Relaxed structures from a DFT study of interstitial O in amorphous In-Zn oxide (In:Zn = 5:1)

They can include metastable forms and reference structures, such as a clean host or a free molecule. Learned potentials proposed many of the starting structures, and made any amorphous part.

A periodic cell (In60O103Zn12, charge -2), relaxed in HSE06:
175
Lattice="13.2524 0 0 0 13.2524 0 0 0 13.2524" pbc="T T T"
O 4.35 2.222 0.043
In 6.861 9.651 0.031
O 11.533 0.085 0.098
O 12.284 5.502 0.062
O 4.743 9.815 0.228
In 7.506 6.417 0.284
Zn 4.318 11.663 0.341
O 6.451 4.632 0.469
In 10.143 11.653 0.52
O 11.44 2.998 0.757
O 6.034 12.663 0.756
O 8.719 0.035 0.872
O 1.853 4.13 0.875
Zn 9.789 4.31 1.078
O 6.95 8.085 1.346
O 1.544 9.187 1.319
O 3.133 12.916 1.327
O 11.675 10.274 1.44
O 8.472 10.556 1.368
In 10.35 1.303 1.57
In 4.825 1.011 1.718
In 12.8 12.172 1.699
In 1.647 2.279 1.778
In 2.344 5.936 1.828
In 12.646 4.64 1.901
In 12.913 8.359 1.899
O 10.939 7.656 1.975
O 8.407 5.696 2.093
O 8.905 2.909 2.168
In 7.072 4.053 2.387
O 3.557 7.587 2.365
In 7.344 12.062 2.42
O 10.859 12.642 2.422
O 0.568 0.639 2.52
O 0.423 6.37 2.634
Zn 10.169 9.609 2.61
O 6.024 2.339 2.924
O 10.852 4.801 2.916
O 3.265 1.851 3.013
O 0.401 3.331 3.149
Zn 7.3 8.605 3.071
O 0.788 11.352 3.207
In 2.312 9.338 3.269
In 2.36 12.792 3.283
O 5.585 12.996 3.445
In 9.851 6.587 3.459
O 3.097 4.998 3.632
O 10.979 1.685 3.732
O 3.443 11.012 3.708
O 9.096 8.494 3.932
O 0.177 8.883 3.94
O 6.755 10.396 3.886
O 8.316 13.114 3.876
O 5.85 4.819 3.96
In 4.369 3.276 4.134
In 4.384 6.864 4.147
In 9.838 3.386 4.153
In 13.005 1.453 4.282
O 10.781 10.578 4.288
Zn 1.306 4.458 4.426
In 10.284 12.826 4.399
O 6.383 7.53 4.464
In 6.832 1.11 4.644
In 12.821 10.849 4.812
In 5.16 11.402 4.8
O 8.881 5.417 4.992
O 2.872 8.24 5.02
O 1.792 0.605 5.096
O 11.242 7.138 5.174
O 8.353 2.446 5.342
In 0.11 7.389 5.34
O 12.281 12.949 5.295
Zn 6.985 9.108 5.505
In 6.889 5.699 5.572
O 5.162 1.87 5.72
O 0.326 2.9 5.701
O 1.15 5.714 5.836
In 10.377 9.096 5.755
O 10.761 3.898 6.066
O 1.248 10.548 6.136
O 3.358 3.751 6.154
O 4.792 6.235 6.194
O 6.408 12.653 6.216
O 9.703 12.838 6.415
O 5.302 9.482 6.484
O 3.801 11.731 6.462
In 2.042 2.238 6.62
O 8.513 9.722 6.629
In 1.838 12.47 6.631
In 10.13 5.826 6.672
In 3.138 9.574 6.682
O 11.735 10.528 6.779
In 2.871 5.968 6.917
In 8.107 11.781 6.967
In 9.177 2.758 7.215
O 6.792 4.239 7.212
O 7.511 6.965 7.205
In 5.047 3.251 7.315
In 12.329 3.337 7.321
O 0.228 8.065 7.293
In 11.538 12.833 7.396
In 4.85 0.059 7.505
O 10.468 7.645 7.651
In 5.505 7.738 7.686
O 2.801 0.742 7.813
O 11.128 1.747 7.861
O 3.328 7.81 7.941
In 0.113 10.104 8.008
O 0.292 12.69 8.002
O 9.387 4.631 8.344
O 0.834 2.71 8.394
O 12.523 5.126 8.377
In 8.634 8.366 8.393
O 5.342 1.786 8.738
O 2.954 4.889 8.683
O 2.127 10.137 8.705
O 8.591 1.649 8.795
In 12.375 7.215 8.869
O 7.727 11.759 8.947
In 7.352 5.303 8.968
O 6.723 8.892 9.134
O 5.573 6.351 9.281
In 1.052 4.594 9.409
O 4.699 12.384 9.402
O 10.965 12.572 9.406
In 1.082 0.895 9.496
O 12.604 9.187 9.703
Zn 7.089 2.12 9.773
In 10.37 1.385 9.932
O 8.669 6.645 9.944
In 2.489 8.305 9.856
In 6.132 10.825 9.854
O 1.022 6.741 10.03
O 9.493 9.495 9.966
Zn 4.037 5.593 10.197
O 4.452 9.749 10.273
In 9.342 11.586 10.295
O 7.055 3.915 10.543
In 2.887 11.188 10.454
O 2.632 1.805 10.621
In 10.039 5.146 10.551
Zn 5.53 7.976 10.61
In 4.401 0.819 10.673
O 12.514 1.251 10.719
O 1.151 12.424 10.665
O 11.482 6.693 10.796
O 10.742 3.266 10.928
Zn 8.515 8.152 11.142
O 9.09 0.185 11.237
O 3.787 7.308 11.189
In 11.275 9.113 11.237
O 6.278 1.355 11.443
O 0.697 4.171 11.407
O 4.067 4.243 11.468
O 2.084 9.524 11.626
In 12.442 12.57 11.573
O 7.247 11.1 11.73
O 10.909 11.114 11.825
O 3.636 12.506 11.932
In 0.401 6.397 12.023
O 6.847 7.865 12.031
In 12.45 2.784 12.178
In 5.783 3.425 12.203
In 2.532 3.183 12.285
In 7.441 13.173 12.472
O 9.731 8.531 12.566
O 9.349 5.497 12.746
O 12.693 8.295 12.772
Zn 1.96 13.168 12.797
Zn 0.684 9.899 12.903
O 1.115 1.717 13.05
In 3.272 8.409 13.078
O 0.528 11.793 13.144
O 2.063 6.752 13.199
In 10.821 6.964 13.247

A periodic cell (In60O102Zn12), relaxed in r2SCAN:
174
Lattice="13.2524 0 0 0 13.2524 0 0 0 13.2524" pbc="T T T"
O 12.232 5.399 0.035
In 10.794 6.928 0.016
In 6.805 9.657 0.048
O 4.312 2.252 0.075
O 4.707 9.862 0.227
In 7.473 6.436 0.304
Zn 4.265 11.695 0.348
O 6.382 4.671 0.511
In 10.098 11.44 0.599
O 11.334 2.838 0.722
O 6.042 12.672 0.766
O 8.83 13.205 0.756
O 1.755 4.104 0.889
Zn 9.762 4.308 1.083
O 1.529 9.287 1.289
O 3.089 12.928 1.319
O 6.847 8.081 1.386
O 8.405 10.486 1.424
O 11.71 10.204 1.487
In 4.826 1.019 1.723
In 10.111 1.353 1.702
In 1.657 2.2 1.764
In 2.35 5.898 1.837
In 12.976 11.985 1.764
In 12.667 4.568 1.883
In 12.971 8.266 1.871
O 10.955 7.609 2.001
O 8.403 5.713 2.106
O 11.048 12.741 2.072
O 8.814 2.952 2.205
In 7.007 4.103 2.427
O 3.521 7.61 2.364
O 0.595 0.548 2.526
In 7.267 12 2.462
O 0.413 6.319 2.649
Zn 10.237 9.474 2.659
O 10.852 4.731 2.893
O 5.989 2.351 2.979
O 3.256 1.803 3.055
Zn 7.333 8.604 3.078
O 0.401 3.258 3.154
In 2.318 9.343 3.286
O 0.923 11.28 3.289
In 2.467 12.801 3.347
In 9.867 6.534 3.485
O 5.575 12.98 3.49
O 8.405 -0.001 3.642
O 3.063 4.983 3.637
O 10.924 1.632 3.748
O 3.521 10.977 3.726
O 0.15 8.855 3.928
O 6.829 10.398 3.941
O 5.79 4.856 3.992
O 9.118 8.463 3.969
In 4.404 6.848 4.14
In 4.338 3.258 4.186
In 9.809 3.381 4.2
O 10.774 10.621 4.221
In 13 1.426 4.257
In 10.309 12.777 4.293
Zn 1.271 4.426 4.436
O 6.409 7.522 4.476
In 6.823 1.095 4.665
In 12.84 10.804 4.832
In 5.195 11.346 4.889
O 8.881 5.381 5.012
O 1.783 0.596 5.128
O 2.829 8.175 5.058
O 11.247 7.106 5.195
O 12.279 12.902 5.229
O 8.295 2.448 5.349
In 0.131 7.37 5.349
Zn 7.026 9.059 5.531
In 6.889 5.675 5.612
O 0.265 2.876 5.707
In 10.381 9.082 5.759
O 5.135 1.845 5.851
O 1.1 5.656 5.874
O 3.317 3.772 6.115
O 10.712 3.859 6.108
O 1.262 10.54 6.144
O 4.812 6.23 6.227
O 6.457 12.667 6.199
O 9.699 12.835 6.329
O 5.31 9.498 6.457
O 3.821 11.761 6.509
In 2.017 2.24 6.596
O 8.529 9.702 6.649
In 10.147 5.824 6.711
In 3.137 9.566 6.699
O 11.723 10.502 6.749
In 1.853 12.464 6.679
In 2.855 6.009 6.887
In 8.134 11.765 6.97
In 9.076 2.784 7.24
O 7.535 6.948 7.229
O 6.792 4.2 7.261
O 0.255 8.08 7.313
In 11.516 12.828 7.345
In 12.29 3.324 7.352
In 4.943 3.354 7.424
In 4.871 0.156 7.479
In 5.515 7.749 7.703
O 10.502 7.659 7.686
O 2.764 0.77 7.862
O 11.12 1.689 7.892
O 3.339 7.809 7.967
In 0.118 10.127 8.014
O 0.251 12.643 8.023
O 0.816 2.733 8.399
O 9.381 4.638 8.388
O 12.494 5.141 8.39
In 8.656 8.36 8.429
O 3.037 4.845 8.641
O 2.149 10.154 8.699
O 8.56 1.614 8.806
O 5.311 1.846 8.817
In 12.381 7.242 8.882
In 7.349 5.323 9.002
O 7.745 11.798 8.951
O 6.738 8.905 9.13
O 5.57 6.373 9.321
In 1.085 4.622 9.368
O 4.712 12.409 9.39
O 11.014 12.429 9.408
In 1.112 0.942 9.475
Zn 7.087 2.156 9.795
O 12.633 9.273 9.769
In 6.142 10.84 9.822
In 10.367 1.396 9.93
In 2.479 8.326 9.878
O 1.025 6.743 10.013
O 8.675 6.683 9.981
O 9.509 9.493 10.022
Zn 4.028 5.615 10.213
O 4.48 9.733 10.275
In 2.968 11.204 10.42
In 9.293 11.572 10.351
O 7.092 3.937 10.593
In 10.032 5.155 10.557
Zn 5.512 7.985 10.635
O 1.227 12.427 10.601
In 4.403 0.857 10.673
O 2.607 1.825 10.659
O 12.458 1.15 10.788
O 11.486 6.736 10.833
O 10.792 3.285 10.884
In 12.457 12.312 11.084
O 9.151 0.213 11.24
O 3.76 7.315 11.229
Zn 8.507 8.177 11.195
In 11.264 9.08 11.277
O 0.704 4.186 11.377
O 6.288 1.382 11.473
O 4.055 4.257 11.47
O 2.075 9.581 11.635
O 7.292 11.108 11.718
O 10.895 11.158 11.917
O 3.607 12.546 11.939
In 0.373 6.361 12.015
O 6.83 7.884 12.044
In 12.45 2.815 12.162
In 5.776 3.446 12.228
In 2.509 3.206 12.3
In 7.446 13.18 12.453
O 9.717 8.565 12.648
O 9.319 5.48 12.747
Zn 1.861 13.188 12.672
O 12.692 8.272 12.808
Zn 0.642 9.94 12.858
O 1.041 1.712 13.035
O 0.284 11.882 13.013
In 3.229 8.43 13.127
O 1.995 6.765 13.24
